Relaxed structures: Te3As4

In Te3As4, every As atom was replaced by P or Bi. Each began in the structure of Te3As4, and the atoms and the lattice relaxed within its symmetry.

Te3P4 (R-3m), held on the lattice of Te3As4, relaxed in r2SCAN+D3(BJ) (VASP):
{"group": "R-3m", "cell": {"a": 3.966, "c": 79.495}, "sites": [["P", "6c", 0, 0, 0.0234], ["P", "6c", 0, 0, 0.2635], ["P", "6c", 0, 0, 0.3223], ["P", "6c", 0, 0, 0.4478], ["Te", "6c", 0, 0, 0.0925], ["Te", "6c", 0, 0, 0.1994], ["Te", "6c", 0, 0, 0.384]]}

Te3P4 (R-3m), held on the lattice of Te3As4, relaxed in rev-vdW-DF2 (VASP):
{"group": "R-3m", "cell": {"a": 4.014, "c": 78.56}, "sites": [["P", "6c", 0, 0, 0.024], ["P", "6c", 0, 0, 0.2621], ["P", "6c", 0, 0, 0.322], ["P", "6c", 0, 0, 0.4502], ["Te", "6c", 0, 0, 0.0944], ["Te", "6c", 0, 0, 0.1967], ["Te", "6c", 0, 0, 0.3851]]}
